Relaxed surfaces of CaSe (R-3m)

Miller indices refer to the conventional cell with roughly a = 4.1 Å, c = 53.3 Å. A slab's termination, or an adsorbate's site, needn't be the most stable one. Unless it was free, the lattice is the bulk crystal's, which may come from another functional.

A (01-12) slab (15 Ca and 15 Se atoms), relaxed in r2SCAN:
30
Lattice="4.1423 0 0 0 17.9305 0 0 0 25.9326" pbc="T T F"
Se 0 2.741 7.708
Ca 2.071 0.9 8.487
Se 0 9.891 8.669
Ca 2.071 4.247 8.985
Se 0 16.934 9.382
Ca 2.071 8.088 9.509
Ca 2.071 11.404 9.944
Se 0 6.056 10.223
Ca 2.071 15.226 10.417
Se 0 13.219 11.135
Se 2.071 2.321 11.204
Ca 0 0.414 11.996
Se 2.071 9.448 12.152
Ca 0 3.967 12.478
Ca 0 7.53 12.966
Se 2.071 16.495 12.966
Ca 0 11.092 13.455
Se 2.071 5.612 13.78
Ca 0 14.645 13.936
Se 2.071 12.738 14.729
Se 0 1.841 14.798
Ca 2.071 17.764 15.516
Se 0 9.004 15.71
Ca 2.071 3.656 15.988
Ca 2.071 6.971 16.424
Se 0 16.057 16.551
Ca 2.071 10.813 16.948
Se 0 5.168 17.263
Ca 2.071 14.159 17.446
Se 0 12.318 18.224

A (0 1 -1 14) slab (20 Ca and 20 Se atoms), relaxed in r2SCAN:
40
Lattice="4.1423 0 0 0 24.4139 0 0 0 24.1961" pbc="T T F"
Se 0 10.28 7.615
Se 0 0.243 7.929
Ca 2.071 12.29 7.877
Se 0 14.56 8.026
Ca 2.071 2.234 8.264
Ca 0 7.462 8.284
Ca 2.071 16.595 8.44
Se 0 4.532 8.523
Ca 0 21.823 8.521
Se 0 18.878 8.674
Se 2.071 7.876 10.208
Se 2.071 22.207 10.441
Ca 0 10.101 10.502
Ca 2.071 4.936 10.654
Ca 0 0.016 10.805
Se 2.071 12.149 10.804
Ca 2.071 19.22 10.825
Ca 0 14.228 10.963
Se 2.071 2.054 11.248
Se 2.071 16.335 11.375
Se 0 5.434 12.821
Se 0 19.715 12.948
Ca 2.071 7.541 13.233
Ca 0 2.549 13.371
Se 0 9.621 13.393
Ca 2.071 21.753 13.391
Ca 0 16.834 13.542
Ca 2.071 11.669 13.695
Se 0 23.976 13.755
Se 0 13.894 13.989
Se 2.071 2.891 15.522
Se 2.071 17.237 15.673
Ca 2.071 24.361 15.675
Ca 0 5.175 15.756
Ca 2.071 14.307 15.912
Ca 0 19.535 15.932
Se 2.071 7.209 16.171
Ca 0 9.479 16.319
Se 2.071 21.526 16.267
Se 2.071 11.49 16.581

A (0 1 -1 11) slab (40 Ca and 40 Se atoms), relaxed in r2SCAN with the first 26 atoms held:
80
Lattice="8.2846 0 0 2.0711 22.1088 0 0 0 26.5535" pbc="T T F"
Se 2.071 13.553 11.251
Se 6.213 13.553 11.251
Ca 2.071 2.192 11.768
Ca 6.213 2.192 11.768
Se 4.142 17.141 12.419
Se 8.285 17.141 12.419
Ca 2.071 19.29 12.523
Ca 6.213 19.29 12.523
Se 4.142 21.44 12.626
Se 8.285 21.44 12.626
Ca 4.142 14.28 13.277
Ca 8.285 14.28 13.277
Se 4.142 2.919 13.794
Se 8.285 2.919 13.794
Ca 2.071 5.07 13.899
Ca 6.213 5.07 13.899
Se 4.142 7.169 13.964
Se 8.285 7.169 13.964
Ca 2.071 9.267 14.03
Ca 6.213 9.267 14.03
Se 4.142 11.419 14.135
Se 8.285 11.419 14.135
Ca 4.142 0.058 14.652
Ca 8.285 0.058 14.652
Se 2.071 15.006 15.302
Se 6.213 15.006 15.302
Ca 8.285 18.261 7.951
Se 4.142 7.108 8.124
Se 8.284 7.11 8.122
Se 4.142 11.295 8.131
Se 8.284 11.353 8.118
Ca 2.067 9.155 8.185
Ca 6.217 9.155 8.185
Ca 2.126 13.403 8.316
Ca 6.159 13.403 8.316
Se 4.142 15.485 8.364
Se 8.284 15.58 8.378
Ca 4.141 4.443 9.084
Ca 8.286 4.443 9.085
Se 2.026 19.442 9.443
Se 6.259 19.442 9.443
Se 4.131 1.566 9.666
Se 8.296 1.567 9.665
Ca 4.142 21.428 9.676
Ca 8.285 21.53 9.766
Ca 2.178 16.354 10.318
Ca 6.106 16.354 10.318
Se 6.214 5.04 10.949
Se 2.071 5.045 10.951
Ca 4.142 7.302 11.012
Ca 8.285 7.299 11.014
Se 2.067 9.319 11.119
Se 6.218 9.318 11.119
Ca 4.142 11.408 11.119
Ca 8.285 11.422 11.086
Ca 4.142 17.064 15.426
Ca 8.285 17.084 15.408
Se 2.077 19.336 15.465
Se 6.208 19.336 15.464
Ca 1.957 12.215 16.264
Ca 6.327 12.215 16.264
Se 6.212 0.721 16.74
Ca 4.14 2.901 16.727
Ca 8.287 2.9 16.725
Se 2.072 0.701 16.751
Ca 4.143 7.014 16.785
Se 6.226 4.95 16.915
Se 2.059 4.95 16.915
Ca 8.284 7.128 16.877
Se 2.116 9.122 17.113
Se 6.168 9.123 17.112
Ca 4.143 19.926 17.346
Ca 8.284 19.968 17.322
Se 4.142 13.011 18.176
Se 8.284 13.156 18.187
Ca 2.017 15.266 18.244
Ca 6.268 15.266 18.244
Se 4.142 17.267 18.31
Se 8.285 17.347 18.309
Ca 4.142 10.32 18.592

A (1 1 -2 30) slab (40 Ca and 40 Se atoms), relaxed in r2SCAN:
80
Lattice="7.1747 0 0 2.3916 27.2901 0 0 0 24.5382" pbc="T T F"
Se 5.909 10.134 7.43
Se 3.836 4.704 7.544
Se 8.096 15.578 7.476
Se 6.194 21.064 7.528
Ca 6.932 12.836 7.63
Se 8.158 26.516 7.572
Ca 4.886 1.942 7.749
Ca 4.747 7.442 7.711
Ca 7.258 18.314 7.681
Ca 7.07 23.781 7.737
Ca 1.424 5.543 8.925
Se 2.404 8.402 8.859
Ca 3.652 11.069 8.925
Se 4.669 13.875 8.912
Ca 3.328 16.442 8.894
Se 2.435 19.301 8.916
Ca 0.983 0.066 9.002
Se 7.229 2.941 8.967
Ca 3.799 21.902 8.953
Se 4.737 24.768 8.981
Ca 7.205 9.578 10.033
Se 1.185 12.327 10.103
Se 6.103 6.863 10.162
Ca 7.065 15.102 10.199
Se 5.904 17.802 10.179
Ca 7.252 20.558 10.24
Se 8.455 23.259 10.227
Se 3.512 1.441 10.256
Ca 4.85 4.215 10.274
Ca 7.111 26.036 10.292
Ca 3.623 7.953 11.518
Se 4.802 10.701 11.548
Se 2.422 5.255 11.6
Ca 3.548 13.43 11.59
Se 2.333 16.164 11.598
Ca 3.593 18.885 11.604
Se 4.835 21.632 11.643
Ca 1.156 2.549 11.662
Ca 3.604 24.38 11.67
Se 9.527 27.098 11.715
Se 1.235 9.187 12.823
Se 5.949 3.74 12.938
Ca 7.215 6.447 12.876
Ca 7.158 11.906 12.868
Se 5.927 14.654 12.895
Ca 7.169 17.401 12.935
Se 8.429 20.122 12.941
Ca 7.214 22.856 12.948
Ca 4.748 1.042 13.02
Se 5.96 25.585 12.99
Ca 3.651 10.25 14.246
Ca 3.521 4.78 14.264
Se 4.858 7.555 14.282
Se 2.307 13.026 14.311
Ca 3.51 15.727 14.298
Ca 3.697 21.184 14.34
Se 2.267 2.133 14.377
Se 4.858 18.484 14.359
Se 2.402 23.958 14.435
Ca 3.557 26.708 14.505
Ca 7.388 8.93 15.537
Ca 6.947 3.453 15.613
Se 1.141 6.055 15.571
Se 6.025 11.518 15.557
Ca 6.963 14.384 15.586
Se 8.327 16.985 15.623
Ca 7.434 19.844 15.644
Se 6.093 22.411 15.626
Ca 7.11 25.217 15.613
Se 5.966 0.594 15.68
Ca 3.624 1.554 16.827
Ca 3.485 7.054 16.79
Ca 3.692 12.505 16.801
Ca 3.504 17.972 16.858
Ca 3.83 23.45 16.909
Se 4.535 4.291 16.994
Se 2.604 9.77 16.966
Se 4.568 15.222 17.01
Se 2.666 20.708 17.063
Se 4.853 26.152 17.108

A (01-18) slab (40 Ca and 40 Se atoms), relaxed in r2SCAN:
80
Lattice="8.2846 0 0 0 20.1815 0 0 0 27.8888" pbc="T T F"
Ca 8.275 20.08 7.98
Ca 6.211 7.938 8.22
Se 4.138 17.446 8.804
Se 8.276 17.493 8.811
Se 2.086 5.284 9.041
Se 6.208 5.343 9.043
Se 0.009 13.377 9.138
Ca 2.117 15.429 9.073
Ca 6.156 15.427 9.069
Se 4.125 13.33 9.158
Se 2.025 1.163 9.346
Se 6.257 1.224 9.321
Ca 4.088 3.21 9.295
Ca 0.049 3.327 9.419
Se 4.183 9.255 9.538
Ca 2.063 11.283 9.492
Se 8.238 9.257 9.554
Ca 6.218 11.41 9.618
Ca 2.173 18.575 10.627
Ca 6.099 18.583 10.616
Ca 0.115 6.444 10.858
Ca 4.043 6.392 10.852
Se 2.067 15.883 11.974
Se 6.211 15.879 11.968
Ca 0.01 13.763 12.111
Ca 4.128 13.759 12.142
Se 0.002 3.731 12.249
Se 4.147 3.687 12.187
Ca 2.053 1.562 12.389
Ca 6.233 1.567 12.357
Se 2.069 11.657 12.367
Se 6.213 11.698 12.442
Ca 4.164 9.571 12.545
Se 8.28 19.614 12.525
Ca 8.266 9.586 12.591
Se 4.143 19.643 12.563
Se 6.22 7.446 12.744
Se 2.076 7.477 12.786
Ca 4.152 16.903 13.847
Ca 8.27 16.929 13.802
Ca 6.204 4.756 14.041
Ca 2.086 4.729 14.087
Se 4.136 14.213 15.145
Se 8.28 14.182 15.102
Se 6.213 2.015 15.326
Ca 2.09 12.072 15.298
Ca 6.191 12.087 15.344
Se 2.076 2.044 15.364
Se 4.142 9.96 15.447
Se 0.002 10.001 15.522
Ca 0.018 20.097 15.499
Ca 4.123 20.092 15.532
Se 2.069 17.927 15.64
Ca 6.228 7.899 15.747
Se 6.209 17.971 15.701
Ca 2.061 7.896 15.778
Se 0.005 5.775 15.915
Se 4.144 5.779 15.921
Ca 1.956 15.214 17.031
Ca 6.312 15.266 17.037
Ca 4.256 3.076 17.273
Ca 8.183 3.083 17.262
Ca 4.137 10.248 18.271
Se 2.118 12.401 18.335
Ca 0.008 10.376 18.397
Se 6.173 12.403 18.351
Se 0.046 0.314 18.543
Ca 2.022 18.331 18.47
Se 4.099 0.252 18.568
Ca 6.268 18.448 18.594
Se 6.231 8.329 18.731
Ca 4.199 6.232 18.82
Ca 8.239 6.229 18.816
Se 2.063 8.282 18.751
Se 4.147 16.315 18.846
Se 8.27 16.374 18.848
Se 2.08 4.165 19.078
Se 6.217 4.212 19.085
Ca 4.145 13.721 19.669
Ca 2.081 1.578 19.908
